Relaxed surfaces of Y2BiCl (P63/mmc)

Miller indices refer to the conventional cell with roughly a = 4.2 Å, c = 13.7 Å. A slab's termination, or an adsorbate's site, needn't be the most stable one. Unless it was free, the lattice is the bulk crystal's, which may come from another functional.

A (0001) slab (2 Bi, 2 Cl and 4 Y atoms), relaxed in r2SCAN with the first 4 atoms held:
8
Lattice="4.2428 0 0 -2.1214 3.6744 0 0 0 27.4422" pbc="T T F"
Bi 2.121 1.225 11.051
Y 0 2.45 12.99
Cl 0 0 14.452
Y 2.121 1.225 15.914
Cl 0 0 7.723
Y 0 2.45 9.19
Bi 0 2.45 17.843
Y 2.121 1.225 19.789

A (0001) slab (4 Bi, 4 Cl and 8 Y atoms), relaxed in r2SCAN:
16
Lattice="4.2428 0 0 0 7.3488 0 0 0 28.9041" pbc="T T F"
Cl 0 0.03 7.743
Y 0 2.585 9.058
Y 2.121 6.033 9.096
Bi 2.121 1.288 10.904
Bi 0 4.915 11.096
Y 2.121 6.317 12.878
Y 0 2.337 12.966
Cl 2.121 3.85 14.355
Cl 0 7.173 14.549
Y 2.121 1.337 15.938
Y 0 4.706 16.026
Bi 2.121 6.108 17.808
Bi 0 2.386 18
Y 2.121 1.089 19.846
Y 0 4.99 19.808
Cl 2.121 3.644 21.161
